Relaxed structures: R-3m Bi2Te3(0001) on R-3c Fe2O3(0001)

4 cells of Bi2Te3(0001) on 3 of Fe2O3(0001), with [11-20] along [10-10]; the film is strained by −1.6% and −1.6% in the plane and +1.9% along its normal. The learned potential PET-MAD placed the film on the substrate, for up to three pairs of terminations. DFT then relaxed up to 6 Å on each side of the interface, with the rest of the substrate held and the rest of the film rigid, and the same atoms of each slab alone.

The interface (24 Bi, 60 Fe, 90 O and 36 Te atoms), relaxed in r2SCAN+rVV10:
210
Lattice="0 8.6473 0 -7.4888 -4.3237 0 0 0 67.2" pbc="T T F"
Fe -4.992 0.001 7.249
Fe 0 0.001 7.249
Fe -2.496 4.325 7.249
O -6.549 -2.823 7.375
O -4.163 -1.563 7.375
O -6.761 0.063 7.374
O -1.768 0.063 7.374
O -4.053 1.501 7.375
O -6.659 2.761 7.375
O -1.666 2.761 7.375
O -4.265 4.386 7.374
O -1.556 5.824 7.375
Fe -2.496 -1.441 8.257
Fe -4.992 2.882 8.257
Fe 0 2.882 8.257
Fe -4.993 -2.882 8.617
Fe -2.496 1.441 8.617
Fe 0 5.765 8.617
O -5.944 -1.443 9.61
O -3.267 -0.103 9.611
O -5.766 1.544 9.609
O -0.773 1.544 9.609
O -3.448 2.88 9.61
O -5.763 4.221 9.611
O -0.77 4.221 9.611
O -3.27 5.868 9.609
O -0.952 7.204 9.61
Fe -4.993 -0.001 10.476
Fe 0 -0.001 10.476
Fe -2.497 4.323 10.476
Fe -2.497 -1.441 11.019
Fe -4.993 2.882 11.019
Fe -0.001 2.882 11.019
O -6.722 -2.995 11.856
O -4.225 -1.329 11.856
O -6.527 0 11.856
O -1.534 0 11.856
O -4.225 1.329 11.856
O -6.722 2.995 11.856
O -1.729 2.995 11.856
O -4.03 4.324 11.856
O -1.729 5.652 11.856
Fe -4.992 -2.882 12.691
Fe -2.496 1.441 12.691
Fe 0 5.765 12.691
Fe -4.992 0 13.303
Fe 0 0 13.303
Fe -2.496 4.324 13.303
O -5.76 -1.554 14.138
O -3.263 0.113 14.138
O -5.955 1.441 14.138
O -0.962 1.441 14.138
O -3.263 2.77 14.138
O -5.76 4.436 14.138
O -0.767 4.436 14.138
O -3.458 5.765 14.138
O -0.767 7.093 14.138
Fe -2.496 -1.441 14.974
Fe -4.992 2.882 14.974
Fe 0 2.882 14.974
Fe -4.992 -2.882 15.586
Fe -2.496 1.441 15.586
Fe 0 5.765 15.586
O -6.722 -2.77 16.422
O -4.03 -1.441 16.422
O -6.722 -0.113 16.422
O -1.729 -0.113 16.422
O -4.225 1.554 16.422
O -6.527 2.882 16.422
O -1.534 2.882 16.422
O -4.225 4.211 16.422
O -1.729 5.878 16.422
Fe -4.992 0 17.257
Fe 0 0 17.257
Fe -2.496 4.324 17.257
Fe -2.496 -1.441 17.869
Fe -4.992 2.882 17.869
Fe 0 2.882 17.869
O -5.76 -1.329 18.704
O -3.458 0 18.704
O -5.76 1.329 18.704
O -0.767 1.329 18.704
O -3.263 2.995 18.704
O -5.955 4.324 18.704
O -0.962 4.324 18.704
O -3.263 5.652 18.704
O -0.767 7.319 18.704
Fe -4.992 -2.882 19.54
Fe -2.496 1.441 19.54
Fe 0 5.765 19.54
Fe -4.992 0 20.152
Fe 0 0 20.152
Fe -2.496 4.324 20.152
O -6.527 -2.882 20.988
O -4.225 -1.554 20.988
O -6.722 0.113 20.988
O -1.729 0.113 20.988
O -4.03 1.441 20.988
O -6.722 2.77 20.988
O -1.729 2.77 20.988
O -4.225 4.436 20.988
O -1.534 5.765 20.988
Fe -2.496 -1.441 21.823
Fe -4.992 2.882 21.823
Fe 0 2.882 21.823
Fe -4.992 -2.882 22.435
Fe -2.496 1.441 22.435
Fe 0 5.765 22.435
O -5.955 -1.441 23.27
O -3.263 -0.113 23.27
O -5.76 1.554 23.27
O -0.767 1.554 23.27
O -3.458 2.882 23.27
O -5.76 4.211 23.27
O -0.767 4.211 23.27
O -3.263 5.878 23.27
O -0.962 7.206 23.27
Fe -5.001 -0.015 24.123
Fe -0.009 0.015 24.123
Fe -2.479 4.324 24.123
Fe -4.992 2.883 24.628
Fe -2.496 -1.441 24.723
Fe 0 2.882 24.731
O -6.707 -2.987 25.563
O -4.234 -1.336 25.565
O -6.54 0.009 25.563
O -1.536 0.011 25.565
O -4.216 1.41 25.628
O -6.656 2.948 25.628
O -1.73 2.979 25.563
O -4.105 4.291 25.628
O -1.719 5.649 25.566
Fe -5.016 -2.847 26.567
Fe -2.454 1.445 26.566
Fe -0.018 5.727 26.566
Fe -4.993 -0.025 26.979
Fe -0.021 0.014 26.98
Fe -2.473 4.336 26.98
Fe -4.992 2.883 27.45
O -3.301 0.083 27.822
O -5.925 1.382 27.839
O -3.225 2.825 27.841
O -5.826 4.442 27.841
O -3.413 5.748 27.823
O -0.774 7.142 27.822
O -5.786 -1.494 27.872
O -0.898 1.436 27.871
O -0.803 4.384 27.871
Fe -2.496 -1.44 28.332
Fe 0 2.882 28.455
Te -6.258 -3.546 30.783
Te -6.271 0.69 30.78
Te -2.443 2.876 30.782
Te -2.496 -1.439 31.012
Bi -5.088 -1.417 32.595
Bi -1.187 0.809 32.599
Bi -4.985 2.899 32.581
Bi -1.201 4.964 32.594
Te -7.486 -1.432 34.697
Te -3.753 0.751 34.663
Te -7.462 2.89 34.663
Te -3.754 5.034 34.661
Bi -6.232 -3.584 36.744
Bi -2.488 -1.422 36.744
Bi -6.232 0.74 36.744
Bi -2.488 2.902 36.744
Te -4.985 -1.424 38.501
Te -1.241 0.737 38.501
Te -4.985 2.899 38.501
Te -1.241 5.061 38.501
Te -7.48 -1.422 41.568
Te -3.736 0.739 41.568
Te -7.48 2.901 41.568
Te -3.736 5.063 41.568
Bi -6.231 -3.583 43.322
Bi -2.486 -1.421 43.322
Bi -6.231 0.741 43.322
Bi -2.486 2.903 43.322
Te -4.982 -1.423 45.395
Te -1.237 0.739 45.395
Te -4.982 2.901 45.395
Te -1.237 5.062 45.395
Bi -7.48 -1.422 47.467
Bi -3.736 0.74 47.467
Bi -7.48 2.902 47.467
Bi -3.736 5.063 47.467
Te -6.233 -3.586 49.223
Te -2.489 -1.424 49.223
Te -6.233 0.737 49.223
Te -2.489 2.899 49.223
Te -4.984 -1.423 52.291
Te -1.24 0.739 52.291
Te -4.984 2.901 52.291
Te -1.24 5.063 52.291
Bi -7.479 -1.421 54.045
Bi -3.734 0.741 54.045
Bi -7.479 2.903 54.045
Bi -3.734 5.065 54.045
Te -6.228 -3.583 56.113
Te -2.484 -1.422 56.113
Te -6.228 0.74 56.113
Te -2.484 2.902 56.113
Bi -4.979 -1.421 58.207
Bi -1.234 0.741 58.207
Bi -4.979 2.903 58.207
Bi -1.234 5.065 58.207
Te -7.476 -1.423 59.951
Te -3.731 0.739 59.951
Te -7.476 2.9 59.951
Te -3.731 5.062 59.951

The strained slab of R-3m Bi2Te3(0001) alone (24 Bi and 36 Te atoms), relaxed in r2SCAN+rVV10:
60
Lattice="0 8.6473 0 -7.4888 -4.3237 0 0 0 43.2" pbc="T T F"
Te -6.238 -3.591 7.044
Te -2.493 -1.429 7.044
Te -6.238 0.732 7.044
Te -2.493 2.894 7.044
Bi -4.989 -1.431 8.787
Bi -1.245 0.731 8.787
Bi -4.989 2.893 8.787
Bi -1.245 5.055 8.787
Te -7.487 -1.431 10.881
Te -3.742 0.731 10.881
Te -7.487 2.893 10.881
Te -3.742 5.055 10.881
Bi -6.239 -3.593 12.949
Bi -2.494 -1.431 12.949
Bi -6.239 0.731 12.949
Bi -2.494 2.892 12.949
Te -4.992 -1.434 14.705
Te -1.247 0.728 14.705
Te -4.992 2.89 14.705
Te -1.247 5.052 14.705
Te -7.487 -1.432 17.773
Te -3.742 0.73 17.773
Te -7.487 2.892 17.773
Te -3.742 5.054 17.773
Bi -6.237 -3.592 19.527
Bi -2.493 -1.43 19.527
Bi -6.237 0.732 19.527
Bi -2.493 2.894 19.527
Te -4.988 -1.432 21.599
Te -1.244 0.729 21.599
Te -4.988 2.891 21.599
Te -1.244 5.053 21.599
Bi -7.487 -1.431 23.671
Bi -3.743 0.73 23.671
Bi -7.487 2.892 23.671
Bi -3.743 5.054 23.671
Te -6.24 -3.595 25.428
Te -2.495 -1.434 25.428
Te -6.24 0.728 25.428
Te -2.495 2.89 25.428
Te -4.99 -1.432 28.495
Te -1.246 0.73 28.495
Te -4.99 2.892 28.495
Te -1.246 5.054 28.495
Bi -7.485 -1.43 30.249
Bi -3.741 0.732 30.249
Bi -7.485 2.893 30.249
Bi -3.741 5.055 30.249
Te -6.234 -3.593 32.318
Te -2.49 -1.431 32.318
Te -6.234 0.731 32.318
Te -2.49 2.893 32.318
Bi -4.985 -1.43 34.412
Bi -1.241 0.732 34.412
Bi -4.985 2.894 34.412
Bi -1.241 5.056 34.412
Te -7.482 -1.432 36.156
Te -3.738 0.729 36.156
Te -7.482 2.891 36.156
Te -3.738 5.053 36.156
